Relaxed structures: P4/mmm Ca3BN3(110) on I41/a CaMoO4(001)

2 cells of Ca3BN3(110) on 3 of CaMoO4(001), with [1-10] along [100]; the film is strained by +3.9% and −3.5% in the plane and +0.3% along its normal. The learned potential PET-MAD placed the film on the substrate, for up to three pairs of terminations. DFT then relaxed up to 6 Å on each side of the interface, with the rest of the substrate held and the rest of the film rigid, and the same atoms of each slab alone.

The interface (18 B, 75 Ca, 21 Mo, 54 N and 84 O atoms), relaxed in r2SCAN+rVV10:
252
Lattice="5.2092 0 0 0 15.6275 0 0 0 56" pbc="T T F"
O 4.327 1.164 7.454
O 0.876 4.057 7.452
O 4.327 6.373 7.454
O 0.876 9.266 7.452
O 4.327 11.582 7.454
O 0.876 14.475 7.452
Mo 5.205 0.004 8.427
Mo 5.205 5.213 8.427
Mo 5.205 10.422 8.427
Ca 2.602 2.605 8.48
Ca 2.602 7.814 8.48
Ca 2.602 13.023 8.48
O 1.283 0.893 9.331
O 3.923 4.317 9.33
O 1.283 6.103 9.331
O 3.923 9.527 9.33
O 1.283 11.312 9.331
O 3.923 14.736 9.33
O 3.955 1.758 10.266
O 1.255 3.451 10.269
O 3.955 6.967 10.266
O 1.255 8.66 10.269
O 3.955 12.176 10.266
O 1.255 13.869 10.269
Ca 2.603 0 11.204
Mo 0 2.604 11.209
Ca 2.603 5.21 11.204
Mo 0 7.814 11.209
Ca 2.603 10.419 11.204
Mo 0 13.023 11.209
O 0.802 1.357 12.18
O 4.406 3.852 12.18
O 0.802 6.566 12.18
O 4.406 9.061 12.18
O 0.802 11.775 12.18
O 4.406 14.27 12.18
O 3.404 1.343 13.089
O 1.805 3.866 13.089
O 3.404 6.552 13.089
O 1.805 9.076 13.089
O 3.404 11.761 13.089
O 1.805 14.285 13.089
Ca 0 0 14.057
Mo 2.605 2.605 14.057
Ca 0 5.209 14.057
Mo 2.605 7.814 14.057
Ca 0 10.418 14.057
Mo 2.605 13.023 14.057
O 1.343 1.805 15.025
O 3.866 3.404 15.025
O 1.343 7.015 15.025
O 3.866 8.613 15.025
O 1.343 12.224 15.025
O 3.866 13.822 15.025
O 3.866 0.799 15.916
O 1.343 4.41 15.916
O 3.866 6.008 15.916
O 1.343 9.619 15.916
O 3.866 11.217 15.916
O 1.343 14.828 15.916
Mo 2.605 0 16.884
Ca 0 2.605 16.884
Mo 2.605 5.209 16.884
Ca 0 7.814 16.884
Mo 2.605 10.418 16.884
Ca 0 13.023 16.884
O 1.805 1.262 17.852
O 3.404 3.947 17.852
O 1.805 6.471 17.852
O 3.404 9.157 17.852
O 1.805 11.68 17.852
O 3.404 14.366 17.852
O 4.41 1.262 18.742
O 0.799 3.947 18.742
O 4.41 6.471 18.742
O 0.799 9.157 18.742
O 4.41 11.68 18.742
O 0.799 14.366 18.742
Mo 0 0 19.71
Ca 2.605 2.605 19.71
Mo 0 5.209 19.71
Ca 2.605 7.814 19.71
Mo 0 10.418 19.71
Ca 2.605 13.023 19.71
O 1.262 0.799 20.678
O 3.947 4.41 20.678
O 1.262 6.008 20.678
O 3.947 9.619 20.678
O 1.262 11.217 20.678
O 3.947 14.828 20.678
O 1.156 3.43 21.529
O 3.886 7.026 21.507
O 3.975 1.793 21.585
O 1.3 8.626 21.642
O 4.024 12.179 21.613
O 1.297 13.761 21.66
Mo 5.144 7.823 22.476
Ca 2.681 10.428 22.533
Ca 2.667 15.585 22.533
Mo 5.195 2.623 22.568
Ca 2.553 5.321 22.623
Mo 0.083 12.903 22.627
O 0.897 1.307 23.407
O 4.189 3.772 23.532
O 0.648 6.574 23.465
O 4.407 9.089 23.477
O 0.948 11.65 23.548
O 4.435 14.188 23.55
O 1.505 3.796 24.147
O 3.519 1.298 24.402
O 3.687 11.716 24.424
O 3.159 6.451 24.537
O 1.855 14.19 24.525
Mo 2.501 2.637 25.089
Ca 0.137 0.017 25.166
Ca 5.02 5.296 25.256
Mo 2.947 13.043 25.369
Ca 5.103 9.951 25.513
O 2.042 9.124 25.701
O 1.359 1.769 26.12
Mo 2.703 7.455 26.099
O 4.551 7.744 26.138
O 3.362 3.58 26.288
O 4.12 13.986 26.286
O 1.567 5.979 26.398
O 2.084 12.087 26.604
N 2.646 7.597 28.014
Ca 2.39 9.925 28.025
N 5.007 10.106 28.028
Ca 2.201 1.867 28.346
Ca 2.372 5.213 28.307
Ca 5.084 7.475 28.303
B 4.941 11.417 28.378
B 4.886 3.579 28.515
N 4.95 4.934 28.54
N 4.815 2.243 28.607
Ca 2.251 13.189 28.633
N 2.129 15.35 28.639
Ca 4.833 15.334 28.659
N 4.858 12.659 28.838
Ca 4.967 9.859 30.711
N 2.368 10.132 30.669
N 5.029 7.655 30.763
B 2.309 3.787 30.944
N 2.359 5.137 30.92
Ca 4.963 5.429 30.91
Ca 2.376 7.652 30.923
B 2.328 11.46 30.899
Ca 4.873 2.023 30.964
N 2.254 2.448 30.978
N 4.835 15.433 31.014
Ca 2.271 15.476 31.014
N 2.28 12.782 31.112
Ca 4.891 13.222 31.086
Ca 2.313 2.052 33.451
N 4.915 2.431 33.451
B 4.919 3.771 33.452
N 4.925 5.11 33.454
Ca 2.316 5.491 33.454
N 2.314 7.678 33.452
Ca 4.919 7.678 33.452
Ca 2.313 9.865 33.451
N 4.915 10.245 33.451
B 4.919 11.584 33.452
N 4.925 12.923 33.454
Ca 2.316 13.305 33.454
N 2.314 15.492 33.452
Ca 4.919 15.492 33.452
Ca 4.918 2.052 35.965
N 2.311 2.431 35.965
B 2.315 3.771 35.966
N 2.32 5.11 35.969
Ca 4.921 5.491 35.968
Ca 2.315 7.678 35.966
N 4.919 7.678 35.966
Ca 4.918 9.865 35.965
N 2.311 10.245 35.965
B 2.315 11.584 35.966
N 2.32 12.923 35.969
Ca 4.921 13.305 35.968
Ca 2.315 15.492 35.966
N 4.919 15.492 35.966
Ca 2.313 2.052 38.479
N 4.915 2.431 38.479
B 4.919 3.771 38.48
N 4.925 5.11 38.483
Ca 2.316 5.491 38.482
N 2.314 7.678 38.48
Ca 4.919 7.678 38.48
Ca 2.313 9.865 38.479
N 4.915 10.245 38.479
B 4.919 11.584 38.48
N 4.925 12.923 38.483
Ca 2.316 13.305 38.482
N 2.314 15.492 38.48
Ca 4.919 15.492 38.48
Ca 4.918 2.052 40.993
N 2.311 2.431 40.993
B 2.315 3.771 40.994
N 2.32 5.11 40.997
Ca 4.921 5.491 40.997
Ca 2.315 7.678 40.995
N 4.919 7.678 40.994
Ca 4.918 9.865 40.993
N 2.311 10.245 40.993
B 2.315 11.584 40.994
N 2.32 12.923 40.997
Ca 4.921 13.305 40.997
Ca 2.315 15.492 40.995
N 4.919 15.492 40.994
Ca 2.313 2.052 43.507
N 4.915 2.431 43.507
B 4.919 3.771 43.508
N 4.925 5.11 43.511
Ca 2.316 5.491 43.511
N 2.314 7.678 43.508
Ca 4.919 7.678 43.509
Ca 2.313 9.865 43.507
N 4.915 10.245 43.507
B 4.919 11.584 43.508
N 4.925 12.923 43.511
Ca 2.316 13.305 43.511
N 2.314 15.492 43.508
Ca 4.919 15.492 43.509
Ca 4.919 2.077 46.02
N 2.311 2.43 46.012
B 2.316 3.771 46.019
N 2.32 5.112 46.011
Ca 4.924 5.464 46.021
Ca 2.317 7.678 45.977
N 4.918 7.677 46.005
Ca 4.919 9.891 46.02
N 2.311 10.244 46.012
B 2.316 11.584 46.019
N 2.32 12.925 46.011
Ca 4.924 13.278 46.021
Ca 2.317 15.492 45.977
N 4.918 15.491 46.005
N 2.305 7.676 48.413
Ca 4.928 7.677 48.395
N 2.305 15.489 48.413
Ca 4.928 15.491 48.395
Ca 2.319 2.009 48.53
N 4.911 2.417 48.479
B 4.919 3.766 48.537
N 4.925 5.114 48.474
Ca 2.32 5.531 48.53
Ca 2.319 9.823 48.53
N 4.911 10.231 48.479
B 4.919 11.58 48.537
N 4.925 12.928 48.474
Ca 2.32 13.345 48.53

The strained slab of P4/mmm Ca3BN3(110) alone (18 B, 54 Ca and 54 N atoms), relaxed in r2SCAN+rVV10:
126
Lattice="5.2092 0 0 0 15.6275 0 0 0 33.6" pbc="T T F"
Ca 2.348 1.992 6.756
N 4.949 2.4 6.809
B 4.952 3.75 6.755
N 4.954 5.1 6.816
Ca 2.348 5.51 6.762
Ca 2.347 9.805 6.756
N 4.947 10.213 6.809
B 4.952 11.564 6.755
N 4.956 12.914 6.816
Ca 2.349 13.323 6.762
N 2.343 7.658 6.865
Ca 4.954 7.658 6.877
N 2.346 15.471 6.865
Ca 4.954 15.472 6.877
Ca 4.951 2.056 9.262
N 2.345 2.411 9.256
B 2.347 3.755 9.255
N 2.349 5.098 9.263
Ca 4.953 5.454 9.267
Ca 2.347 7.662 9.301
N 4.95 7.662 9.26
Ca 4.95 9.87 9.262
N 2.344 10.225 9.256
B 2.347 11.568 9.255
N 2.35 12.912 9.263
Ca 4.954 13.268 9.267
Ca 2.348 15.476 9.301
N 4.951 15.475 9.26
Ca 2.345 2.039 11.77
N 4.947 2.418 11.771
B 4.951 3.758 11.771
N 4.957 5.097 11.774
Ca 2.348 5.478 11.774
N 2.346 7.665 11.771
Ca 4.951 7.665 11.772
Ca 2.345 9.852 11.77
N 4.947 10.232 11.771
B 4.951 11.571 11.771
N 4.957 12.91 11.774
Ca 2.348 13.292 11.774
N 2.346 15.479 11.771
Ca 4.951 15.479 11.772
Ca 4.95 2.039 14.284
N 2.343 2.418 14.285
B 2.347 3.758 14.286
N 2.352 5.097 14.288
Ca 4.953 5.478 14.288
Ca 2.347 7.665 14.286
N 4.951 7.665 14.286
Ca 4.95 9.852 14.284
N 2.343 10.232 14.285
B 2.347 11.571 14.286
N 2.352 12.91 14.288
Ca 4.953 13.292 14.288
Ca 2.347 15.479 14.286
N 4.951 15.479 14.286
Ca 2.345 2.039 16.798
N 4.947 2.418 16.799
B 4.951 3.758 16.8
N 4.957 5.097 16.802
Ca 2.348 5.478 16.802
N 2.346 7.665 16.8
Ca 4.951 7.665 16.8
Ca 2.345 9.852 16.798
N 4.947 10.232 16.799
B 4.951 11.571 16.8
N 4.957 12.91 16.802
Ca 2.348 13.292 16.802
N 2.346 15.479 16.8
Ca 4.951 15.479 16.8
Ca 4.95 2.039 19.312
N 2.343 2.418 19.313
B 2.347 3.758 19.314
N 2.352 5.097 19.316
Ca 4.953 5.478 19.316
Ca 2.347 7.665 19.314
N 4.951 7.665 19.314
Ca 4.95 9.852 19.312
N 2.343 10.232 19.313
B 2.347 11.571 19.314
N 2.352 12.91 19.316
Ca 4.953 13.292 19.316
Ca 2.347 15.479 19.314
N 4.951 15.479 19.314
Ca 2.345 2.039 21.827
N 4.947 2.418 21.827
B 4.951 3.758 21.828
N 4.957 5.097 21.83
Ca 2.348 5.478 21.83
N 2.346 7.665 21.828
Ca 4.951 7.665 21.828
Ca 2.345 9.852 21.827
N 4.947 10.232 21.827
B 4.951 11.571 21.828
N 4.957 12.91 21.83
Ca 2.348 13.292 21.83
N 2.346 15.479 21.828
Ca 4.951 15.479 21.828
Ca 4.951 2.064 24.339
N 2.343 2.417 24.331
B 2.348 3.758 24.338
N 2.352 5.098 24.331
Ca 4.956 5.451 24.34
Ca 2.349 7.665 24.296
N 4.949 7.664 24.325
Ca 4.951 9.878 24.339
N 2.343 10.231 24.331
B 2.348 11.571 24.338
N 2.352 12.912 24.331
Ca 4.956 13.265 24.34
Ca 2.349 15.479 24.296
N 4.949 15.478 24.325
N 2.337 7.663 26.733
Ca 4.959 7.664 26.714
N 2.337 15.476 26.733
Ca 4.959 15.478 26.714
Ca 2.351 1.996 26.849
N 4.943 2.404 26.798
N 4.957 5.101 26.793
Ca 2.352 5.518 26.849
Ca 2.351 9.81 26.849
N 4.943 10.218 26.798
N 4.957 12.915 26.793
Ca 2.352 13.332 26.849
B 4.951 3.753 26.856
B 4.951 11.567 26.856
